Relaxed structures from a DFT study of the N vacancy at the threading mixed (a+c) dislocation in GaN (P63mc)

They can include metastable forms and reference structures, such as a clean host or a free molecule. Learned potentials proposed many of the starting structures, and made any amorphous part.

The defect in the dipole's cell (Ga336N335, charge +1), relaxed in r2SCAN:
671
Lattice="19.2073 -19.3712 2.4399 18.9034 19.3712 -3.2153 0 0 10.3674" pbc="T T T"
N 21.716 9.22 -1.778
N 16.982 11.969 -1.845
N 20.182 11.982 -1.753
N 23.343 12.005 -1.798
N 15.532 14.802 -1.785
N 18.746 14.759 -1.651
N 21.928 14.767 -1.637
Ga 28.035 7.479 -1.532
Ga 13.706 10.111 -1.502
Ga 15.306 7.264 -1.359
Ga 26.45 10.183 -1.386
N 20.617 17.537 -1.434
N 17.436 17.557 -1.449
Ga 16.91 10.097 -1.253
Ga 15.379 12.913 -1.277
Ga 26.609 4.748 -1.155
Ga 24.907 7.445 -1.216
Ga 23.3 10.171 -1.186
Ga 24.941 12.929 -1.192
Ga 18.553 7.341 -1.132
Ga 21.755 7.397 -1.089
Ga 20.121 10.132 -1.143
Ga 18.591 12.891 -1.116
Ga 21.781 12.913 -1.089
Ga 17.174 15.681 -0.99
Ga 20.334 4.613 -0.912
Ga 23.499 4.669 -0.949
Ga 20.366 15.672 -0.936
Ga 28.609 2.138 -0.828
Ga 35.295 0.949 -0.66
Ga 32.105 1.18 -0.662
Ga 25.438 1.968 -0.706
Ga 19.064 18.443 -0.72
Ga 19.148 1.82 -0.62
Ga 22.303 1.875 -0.636
Ga 27.412 -0.679 -0.445
N 32.591 4.824 -0.425
Ga 21.085 -0.924 -0.29
Ga 24.26 -0.864 -0.325
N 7.071 4.639 -0.267
Ga 34.145 3.75 -0.152
Ga 12.854 0.533 -0.121
N 10.351 4.567 -0.094
Ga 9.879 0.84 0.035
Ga 3.551 0.92 0.048
Ga 6.722 0.914 0.041
N 8.86 7.39 -0.034
Ga 26.324 -3.589 0.071
N 29.519 4.847 0.223
N 10.531 10.185 0.152
N 31.538 -4.519 0.29
Ga 16.812 -3.798 0.317
Ga 5.432 3.694 0.269
Ga 8.647 3.66 0.343
N 12.122 7.305 0.251
Ga 28.093 -6.329 0.429
N 13.727 4.39 0.425
N 27.968 7.5 0.409
Ga 7.205 6.464 0.474
N 13.735 10.143 0.467
Ga 29.859 -3.624 0.605
Ga 11.926 3.565 0.572
Ga 31.183 4.216 0.614
N 15.335 7.262 0.613
N 26.402 10.202 0.558
N 12.215 -4.76 0.719
Ga 10.425 6.401 0.666
N 24.885 7.433 0.73
N 16.924 10.107 0.711
N 15.384 12.941 0.687
Ga 15.412 -6.581 0.827
N 26.582 4.709 0.788
N 18.568 7.323 0.831
N 20.117 10.135 0.813
N 23.277 10.177 0.764
N 18.577 12.911 0.843
N 24.894 12.958 0.756
N 10.651 -7.421 0.87
Ga 31.354 -6.414 0.852
N 30.322 -1.538 0.931
N 17.133 4.493 0.935
Ga 29.593 6.653 0.854
N 21.758 7.38 0.865
Ga 12.089 9.18 0.911
N 21.751 12.934 0.864
N 33.468 -1.713 0.967
N 20.364 4.58 1.047
N 23.519 4.632 1.002
Ga 13.677 6.271 1.043
Ga 28.015 9.303 1.042
N 17.128 15.712 0.97
N 20.321 15.704 1.02
N 28.707 2.026 1.136
Ga 13.718 12.014 1.133
N 7.554 -7.371 1.223
Ga 13.859 -4.053 1.18
Ga 15.291 9.148 1.218
N 19.015 18.485 1.235
Ga 12.286 -6.572 1.324
N 9.23 -4.654 1.258
Ga 33.179 -3.601 1.284
N 35.309 0.994 1.299
N 32.084 1.168 1.291
N 19.18 1.775 1.339
N 22.347 1.837 1.322
N 25.518 1.887 1.251
Ga 26.494 6.556 1.292
Ga 24.877 9.266 1.329
N 16.02 1.63 1.358
Ga 28.171 3.859 1.369
Ga 16.959 6.386 1.417
Ga 18.519 9.191 1.415
Ga 16.949 11.965 1.374
Ga 23.342 12.003 1.436
Ga 15.455 14.775 1.431
Ga 10.697 -9.222 1.481
N 6.162 -4.596 1.489
N 27.45 -0.853 1.537
Ga 23.368 6.491 1.509
Ga 21.719 9.231 1.453
Ga 20.164 11.977 1.474
N 11.204 -1.978 1.562
N 24.282 -0.919 1.628
Ga 15.6 3.502 1.591
Ga 20.192 6.449 1.55
Ga 18.706 14.74 1.571
Ga 21.903 14.752 1.593
N 8.054 -1.841 1.681
N 14.773 -1.369 1.706
N 17.922 -1.061 1.726
N 21.109 -0.966 1.667
Ga 35.102 -0.893 1.72
Ga 31.929 -0.77 1.728
Ga 18.812 3.647 1.747
Ga 25.129 3.749 1.665
Ga 9.169 -6.491 1.768
Ga 10.836 -3.816 1.843
N 4.887 -1.824 1.757
N 12.838 0.568 1.809
Ga 21.996 3.702 1.763
N 34.092 3.787 1.783
Ga 17.399 17.524 1.773
Ga 20.585 17.513 1.793
N 19.901 -3.75 2.028
N 23.072 -3.707 1.963
N 26.314 -3.67 2.034
N 3.576 0.945 2.004
N 6.747 0.944 1.996
N 9.893 0.886 1.987
Ga 23.984 0.96 2.036
Ga 27.194 1.048 1.951
N 23.056 -14.725 2.127
Ga 7.769 -3.7 2.128
Ga 17.679 0.826 2.107
Ga 20.818 0.91 2.078
Ga 30.462 1.912 2.092
Ga 33.777 1.915 2.076
N 19.88 -14.727 2.183
N 21.642 -6.484 2.204
N 24.843 -6.449 2.209
N 5.457 3.722 2.227
N 21.625 -11.979 2.274
N 24.825 -11.967 2.269
N 23.278 -9.218 2.281
N 16.79 -3.882 2.255
Ga 4.632 -3.684 2.251
Ga 14.66 0.574 2.254
N 8.677 3.7 2.306
N 16.757 -14.675 2.365
N 18.467 -11.975 2.422
N 20.099 -9.247 2.363
N 26.493 -9.202 2.357
N 18.49 -6.536 2.374
N 28.074 -6.439 2.39
Ga 19.574 -1.884 2.444
Ga 22.742 -1.834 2.388
Ga 25.914 -1.776 2.364
Ga 29.012 -1.807 2.353
Ga 12.883 -1.4 2.407
Ga 9.704 -1.001 2.385
Ga 6.514 -0.926 2.45
N 31.037 3.787 2.43
N 7.229 6.489 2.434
Ga 19.581 -18.458 2.513
N 29.627 -3.76 2.486
Ga 16.404 -2.036 2.534
Ga 3.335 -0.922 2.486
N 11.956 3.594 2.53
N 16.948 -9.25 2.61
N 10.46 6.427 2.633
Ga 21.46 -15.688 2.72
N 15.345 -11.921 2.727
Ga 21.518 -4.618 2.702
Ga 24.707 -4.57 2.697
Ga 11.563 1.695 2.722
Ga 2.022 1.843 2.727
Ga 8.378 1.817 2.731
Ga 5.199 1.851 2.713
Ga 18.318 -15.69 2.82
N 15.353 -6.556 2.766
N 31.369 -6.362 2.808
Ga 32.682 4.663 2.838
N 29.543 6.56 2.791
Ga 20.057 -12.924 2.936
Ga 23.218 -12.909 2.861
Ga 21.702 -10.152 2.946
Ga 24.877 -10.128 2.936
Ga 23.255 -7.363 2.867
Ga 26.45 -7.342 2.95
Ga 18.408 -4.681 2.861
Ga 27.948 -4.576 2.919
N 12.117 9.188 2.883
N 13.796 -9.23 2.996
Ga 20.103 -7.409 2.957
N 13.74 -3.778 2.999
Ga 7.09 4.613 2.954
N 13.734 6.289 3.02
N 27.972 9.263 2.982
Ga 18.556 -10.167 3.112
Ga 28.086 -10.126 3.078
Ga 10.354 4.525 3.118
N 13.723 12.051 3.105
Ga 16.933 -12.898 3.158
N 12.207 -11.879 3.177
Ga 16.982 -7.434 3.231
Ga 29.691 -7.308 3.22
N 33.101 -3.581 3.233
N 26.445 6.507 3.235
Ga 8.848 7.375 3.183
N 15.314 9.158 3.189
N 12.223 -6.519 3.264
Ga 15.331 -4.717 3.326
N 28.086 3.761 3.31
N 24.852 9.247 3.275
N 16.961 11.985 3.34
Ga 15.425 -10.13 3.432
N 10.64 -9.193 3.423
Ga 31.334 -4.47 3.449
N 16.982 6.371 3.381
N 18.53 9.19 3.376
N 21.713 9.221 3.406
Ga 10.493 10.185 3.365
N 20.174 11.986 3.431
N 23.34 12.005 3.385
N 15.465 14.83 3.4
N 15.539 3.513 3.53
Ga 29.662 4.789 3.492
N 20.181 6.426 3.506
N 23.335 6.46 3.459
Ga 12.079 7.285 3.461
N 18.724 14.766 3.532
N 21.92 14.768 3.547
Ga 13.848 -12.764 3.566
N 25.06 3.699 3.608
Ga 13.85 -7.434 3.66
N 9.108 -6.453 3.712
N 35.059 -0.841 3.674
N 31.978 -0.636 3.687
N 18.769 3.617 3.705
N 21.944 3.659 3.716
Ga 13.759 4.407 3.659
Ga 28.033 7.475 3.655
Ga 13.685 10.142 3.671
N 20.612 17.538 3.75
N 17.422 17.565 3.733
Ga 12.271 -10.086 3.849
N 10.741 -3.735 3.779
Ga 15.299 7.275 3.822
Ga 26.449 10.181 3.798
N 27.064 0.998 3.9
N 30.268 1.385 3.914
Ga 16.901 10.107 3.928
Ga 15.349 12.935 3.9
Ga 12.359 -4.718 3.965
N 20.754 0.86 4.031
N 23.899 0.904 3.988
N 33.798 2.05 4.025
Ga 26.602 4.741 4.032
Ga 24.906 7.443 3.968
Ga 20.118 10.135 4.04
Ga 23.299 10.17 3.998
Ga 24.94 12.928 3.991
Ga 10.714 -7.4 4.115
N 7.701 -3.652 4.074
N 17.626 0.784 4.057
Ga 17.084 4.547 4.147
Ga 18.549 7.345 4.051
Ga 21.754 7.396 4.095
Ga 18.58 12.896 4.067
Ga 21.777 12.913 4.094
N 4.577 -3.646 4.202
Ga 33.399 -1.761 4.16
N 14.62 0.545 4.187
Ga 23.497 4.664 4.233
Ga 17.145 15.69 4.184
Ga 20.357 15.673 4.246
N 22.67 -1.889 4.342
N 25.819 -1.836 4.319
N 28.902 -1.731 4.27
N 12.829 -1.329 4.343
N 9.645 -0.95 4.345
Ga 20.331 4.614 4.271
N 19.514 -1.941 4.399
N 3.281 -0.881 4.441
N 6.455 -0.88 4.406
Ga 28.558 2.108 4.365
N 19.6 -18.427 4.47
Ga 7.577 -7.368 4.465
Ga 9.257 -4.68 4.502
N 16.398 -2.115 4.485
Ga 35.308 0.949 4.527
Ga 32.187 1.194 4.524
Ga 22.295 1.874 4.547
Ga 25.437 1.939 4.46
Ga 19.06 18.446 4.463
Ga 30.256 -0.496 4.604
Ga 15.991 1.706 4.58
Ga 19.142 1.821 4.563
N 21.476 -15.663 4.674
N 21.46 -4.662 4.655
Ga 6.152 -4.611 4.725
N 24.66 -4.609 4.656
N 11.5 1.778 4.68
N 1.975 1.885 4.681
N 5.154 1.892 4.669
N 8.338 1.866 4.688
N 18.315 -15.661 4.77
N 23.228 -12.89 4.816
N 23.236 -7.38 4.823
N 18.328 -4.742 4.807
Ga 11.15 -2.068 4.795
Ga 27.312 -0.76 4.812
N 32.545 4.764 4.766
N 20.046 -12.909 4.886
N 21.689 -10.15 4.898
N 24.888 -10.117 4.896
N 20.057 -7.432 4.905
N 26.464 -7.335 4.918
N 27.911 -4.547 4.865
Ga 8.022 -1.876 4.907
Ga 14.741 -1.286 4.943
Ga 17.891 -0.999 4.948
Ga 21.062 -0.925 4.893
Ga 24.211 -0.876 4.857
N 7.071 4.644 4.917
N 28.112 -10.113 5.044
Ga 4.857 -1.848 4.985
Ga 34.143 3.749 5.041
N 16.891 -12.893 5.102
N 18.518 -10.174 5.058
Ga 12.852 0.535 5.062
N 10.35 4.571 5.089
Ga 18.056 -17.527 5.223
N 16.911 -7.473 5.174
N 29.715 -7.29 5.196
Ga 23.021 -3.674 5.19
Ga 9.878 0.842 5.219
Ga 3.552 0.92 5.232
Ga 6.722 0.915 5.225
N 8.862 7.401 5.151
N 15.213 -4.81 5.264
Ga 19.875 -3.712 5.261
Ga 26.215 -3.618 5.253
N 10.534 10.215 5.338
Ga 19.931 -14.765 5.417
Ga 23.092 -14.753 5.356
N 15.359 -10.168 5.374
Ga 21.634 -6.462 5.436
Ga 24.813 -6.423 5.434
N 31.298 -4.39 5.414
N 29.547 4.825 5.421
N 12.12 7.313 5.435
N 13.753 -12.867 5.507
Ga 21.654 -11.993 5.507
Ga 24.835 -11.976 5.496
Ga 23.281 -9.212 5.51
Ga 16.805 -3.8 5.502
Ga 29.463 -3.519 5.505
Ga 5.433 3.696 5.453
Ga 8.646 3.662 5.527
Ga 16.82 -14.747 5.596
Ga 20.121 -9.244 5.599
Ga 26.48 -9.188 5.583
N 13.774 -7.474 5.6
Ga 18.506 -6.512 5.616
Ga 28.029 -6.37 5.632
N 13.723 4.394 5.607
N 27.976 7.492 5.593
N 13.735 10.148 5.643
Ga 18.512 -12.003 5.659
Ga 7.207 6.471 5.658
N 26.405 10.199 5.742
N 12.209 -10.129 5.788
Ga 11.924 3.567 5.755
N 15.333 7.264 5.795
Ga 16.988 -9.271 5.853
N 12.213 -4.762 5.903
Ga 31.172 4.083 5.87
Ga 10.425 6.405 5.85
N 24.884 7.437 5.912
N 16.923 10.108 5.893
N 23.276 10.179 5.947
N 15.392 12.948 5.87
N 24.896 12.957 5.94
Ga 15.397 -11.981 5.974
Ga 15.408 -6.584 6.012
Ga 31.287 -6.302 5.978
N 26.578 4.721 5.971
Ga 29.604 6.636 6.039
N 18.566 7.324 6.013
N 21.754 7.384 6.048
N 20.116 10.136 5.996
N 18.58 12.914 6.026
N 21.752 12.935 6.047
N 10.65 -7.425 6.054
N 33.424 -1.676 6.13
N 17.13 4.494 6.118
Ga 12.087 9.188 6.094
N 17.154 15.721 6.146
Ga 13.851 -9.263 6.24
N 20.358 4.582 6.23
N 23.507 4.642 6.182
Ga 13.675 6.273 6.226
Ga 28.019 9.297 6.225
N 20.329 15.706 6.202
N 28.623 2.056 6.299
Ga 13.744 11.995 6.312
Ga 12.276 -11.92 6.419
N 7.553 -7.372 6.407
N 9.228 -4.655 6.442
Ga 13.856 -4.055 6.366
Ga 33.075 -3.562 6.42
N 25.467 1.918 6.417
Ga 15.294 9.146 6.4
N 19.019 18.488 6.417
Ga 12.284 -6.574 6.508
N 30.257 -0.447 6.508
N 35.323 1.016 6.49
N 32.22 1.344 6.453
N 16.016 1.63 6.541
N 19.172 1.777 6.522
N 22.328 1.843 6.504
Ga 26.494 6.563 6.476
Ga 24.877 9.268 6.513
Ga 28.175 3.879 6.556
Ga 16.958 6.386 6.6
Ga 18.52 9.19 6.598
Ga 21.719 9.233 6.636
Ga 16.957 11.962 6.557
Ga 23.343 12.003 6.619
Ga 15.515 14.777 6.614
Ga 10.697 -9.225 6.666
N 6.159 -4.596 6.673
N 11.202 -1.979 6.746
N 27.297 -0.751 6.749
Ga 20.19 6.451 6.733
Ga 23.364 6.498 6.692
Ga 20.167 11.977 6.658
N 24.236 -0.905 6.814
Ga 15.602 3.502 6.777
Ga 25.116 3.769 6.843
Ga 18.721 14.742 6.755
Ga 21.908 14.753 6.776
N 4.885 -1.825 6.941
N 8.053 -1.842 6.864
N 14.769 -1.37 6.889
N 17.914 -1.062 6.911
N 21.09 -0.964 6.851
Ga 35.098 -0.875 6.898
Ga 18.809 3.648 6.931
Ga 21.989 3.707 6.947
Ga 9.168 -6.493 6.952
Ga 10.835 -3.817 7.027
Ga 32.067 -0.593 6.993
N 12.836 0.568 6.993
N 34.126 3.85 6.978
Ga 17.406 17.53 6.958
Ga 20.588 17.515 6.977
N 23.05 -3.705 7.149
Ga 27.112 1.124 7.139
Ga 30.343 1.509 7.146
N 18.013 -17.473 7.178
N 19.891 -3.752 7.213
N 26.245 -3.635 7.213
N 3.578 0.945 7.188
N 6.747 0.944 7.18
N 9.893 0.885 7.171
Ga 23.959 0.971 7.218
N 23.057 -14.722 7.312
Ga 7.767 -3.701 7.311
Ga 17.674 0.825 7.292
Ga 20.807 0.912 7.263
Ga 33.82 1.997 7.296
N 19.879 -14.727 7.367
N 21.64 -6.485 7.389
N 24.84 -6.438 7.394
N 16.785 -3.885 7.44
Ga 4.628 -3.684 7.434
N 29.4 -3.312 7.418
Ga 14.658 0.573 7.437
N 5.459 3.723 7.411
N 16.748 -14.68 7.542
N 21.625 -11.979 7.458
N 24.829 -11.957 7.456
N 20.097 -9.249 7.547
N 23.279 -9.215 7.465
N 26.505 -9.168 7.548
Ga 28.957 -1.453 7.476
N 8.677 3.7 7.49
N 18.463 -11.979 7.605
N 18.486 -6.54 7.559
N 28.096 -6.328 7.603
Ga 19.565 -1.885 7.629
Ga 22.721 -1.833 7.574
Ga 25.866 -1.759 7.552
Ga 12.882 -1.4 7.591
Ga 9.703 -1.001 7.569
Ga 6.513 -0.927 7.633
N 7.231 6.492 7.618
Ga 19.585 -18.459 7.696
Ga 16.4 -2.038 7.719
Ga 3.333 -0.922 7.669
N 11.956 3.593 7.713
N 31.052 3.776 7.688
N 16.941 -9.26 7.795
N 10.461 6.426 7.817
Ga 21.461 -15.686 7.904
N 15.328 -11.942 7.914
Ga 21.51 -4.619 7.887
Ga 24.693 -4.56 7.887
Ga 11.562 1.695 7.905
Ga 2.026 1.845 7.911
Ga 8.378 1.817 7.915
Ga 5.2 1.852 7.897
Ga 18.316 -15.689 8.002
Ga 23.22 -12.904 8.045
N 15.351 -6.56 7.95
N 31.379 -6.316 7.969
Ga 18.402 -4.684 8.046
Ga 32.67 4.697 8.011
N 29.544 6.574 7.974
Ga 20.056 -12.923 8.119
Ga 21.704 -10.151 8.13
Ga 24.886 -10.111 8.12
Ga 20.102 -7.411 8.141
Ga 23.258 -7.36 8.051
Ga 26.471 -7.291 8.135
Ga 27.986 -4.401 8.068
Ga 7.091 4.614 8.138
N 12.126 9.181 8.066
N 13.793 -9.235 8.18
N 13.739 -3.781 8.185
N 13.737 6.284 8.204
N 27.972 9.268 8.165
Ga 16.928 -12.902 8.341
Ga 18.555 -10.169 8.296
Ga 28.09 -10.11 8.261
Ga 10.354 4.524 8.301
N 13.773 12 8.281
N 12.204 -11.885 8.357
Ga 16.979 -7.441 8.414
Ga 29.697 -7.271 8.401
N 12.223 -6.522 8.447
N 33.174 -3.551 8.397
N 26.445 6.514 8.419
Ga 8.849 7.377 8.366
N 15.329 9.14 8.371
Ga 15.329 -4.721 8.511
N 28.089 3.779 8.494
N 24.853 9.249 8.459
Ga 10.5 10.177 8.549
Ga 15.417 -10.144 8.615
N 10.641 -9.196 8.607
Ga 29.68 4.786 8.644
N 16.987 6.364 8.565
N 23.336 6.464 8.642
Ga 12.081 7.279 8.645
N 18.537 9.183 8.559
Ga 13.825 -12.805 8.746
Ga 31.604 -4.567 8.746
N 15.543 3.511 8.716
N 20.184 6.424 8.69
Ga 13.848 -7.438 8.844
N 25.059 3.715 8.79
Ga 13.762 4.404 8.844
N 9.109 -6.454 8.895
N 35.064 -0.837 8.853
N 32 -0.639 8.914
N 18.773 3.614 8.889
N 21.947 3.661 8.901
Ga 12.271 -10.093 9.033
N 10.742 -3.736 8.962
Ga 12.358 -4.72 9.149
N 27.068 1.083 9.098
N 30.258 1.339 9.086
N 17.631 0.783 9.241
N 20.764 0.86 9.216
N 23.917 0.915 9.176
Ga 10.715 -7.403 9.298
N 7.703 -3.653 9.257
N 33.761 2.046 9.254
Ga 17.088 4.543 9.333
N 4.58 -3.646 9.385
Ga 33.421 -1.756 9.381
N 14.623 0.544 9.37
N 22.712 -1.879 9.531
N 25.921 -1.799 9.514
N 12.832 -1.331 9.528
N 9.646 -0.951 9.529
Ga 7.579 -7.37 9.648
N 19.532 -1.937 9.585
N 3.283 -0.881 9.624
N 6.456 -0.881 9.59
Ga 30.109 -0.653 9.584
N 19.607 -18.425 9.653
Ga 9.258 -4.681 9.686
N 16.405 -2.113 9.67
N 21.488 -4.651 9.841
Ga 15.995 1.704 9.764
N 21.482 -15.661 9.858
Ga 6.154 -4.612 9.909
N 24.732 -4.576 9.853
N 11.501 1.777 9.864
N 1.973 1.884 9.865
N 5.154 1.891 9.852
N 8.339 1.864 9.872
N 18.326 -15.651 9.953
N 23.234 -12.884 9.999
N 23.258 -7.364 10.007
N 18.34 -4.736 9.991
Ga 11.151 -2.068 9.979
N 20.054 -12.903 10.069
N 21.698 -10.142 10.082
N 24.902 -10.101 10.079
N 20.069 -7.423 10.089
N 26.508 -7.289 10.099
N 28.141 -4.394 10.072
Ga 8.023 -1.877 10.091
Ga 14.746 -1.286 10.127
Ga 17.901 -0.999 10.132
N 18.527 -10.163 10.241
N 28.119 -10.108 10.226
Ga 4.859 -1.848 10.169
N 16.906 -12.87 10.284
Ga 18.067 -17.518 10.408
N 16.918 -7.466 10.357
N 29.758 -7.291 10.373
N 15.219 -4.807 10.448
Ga 19.89 -3.709 10.444
Ga 23.059 -3.666 10.374
Ga 23.096 -14.749 10.539
Ga 19.94 -14.76 10.6
N 15.366 -10.154 10.556
Ga 21.648 -6.454 10.619
Ga 24.84 -6.404 10.619
N 13.763 -12.834 10.684
Ga 21.66 -11.987 10.69
Ga 24.841 -11.967 10.678
Ga 23.291 -9.201 10.693
Ga 16.845 -14.716 10.788
Ga 18.524 -11.99 10.844
Ga 20.13 -9.236 10.782
Ga 26.496 -9.167 10.763
N 13.778 -7.469 10.784
Ga 18.514 -6.507 10.798
N 12.211 -10.12 10.973
Ga 16.995 -9.263 11.035
Ga 15.404 -11.967 11.151
Ga 13.854 -9.258 11.423
Ga 12.278 -11.913 11.6
N 18.006 -17.471 12.363
